Relaxed structures from a DFT study of the gas-phase reaction MoOCl4 + Si(OH)(CH3)(OSiH3)2 → Mo(OSi(CH3)(OSiH3)2)(OH)Cl4; second reactant: a molecular model of a silanol beside a methyl, surface modeled: a low-k organosilicate

They can include metastable forms and fragments. Learned potentials proposed many of the starting structures.

A free molecule (1 C, 4 Cl, 10 H, 1 Mo, 4 O and 3 Si atoms, singlet), relaxed in ωB97X-D3(BJ):
23
pbc="F F F"
Mo -0.956 1.909 -1.065
C -1.95 -1.976 1.14
H -2.682 -2.169 0.342
H -1.617 -2.945 1.545
H -2.446 -1.416 1.947
Si -0.514 -1.042 0.485
O -1.148 0.445 -0.076
O 0.548 -0.67 1.63
Si 1.718 0.337 2.211
H 1.939 -0.055 3.625
H 1.251 1.741 2.156
H 2.974 0.163 1.448
O 0.135 -1.762 -0.793
Si 1.516 -1.944 -1.683
H 1.423 -1.157 -2.931
H 2.693 -1.537 -0.88
H 1.619 -3.389 -2.008
Cl -3.171 2.344 -1.314
Cl -0.251 3.799 -2.268
Cl -1.03 0.882 -3.099
Cl 1.349 1.372 -1.004
O -0.81 3.066 0.349
H -0.591 4.005 0.243
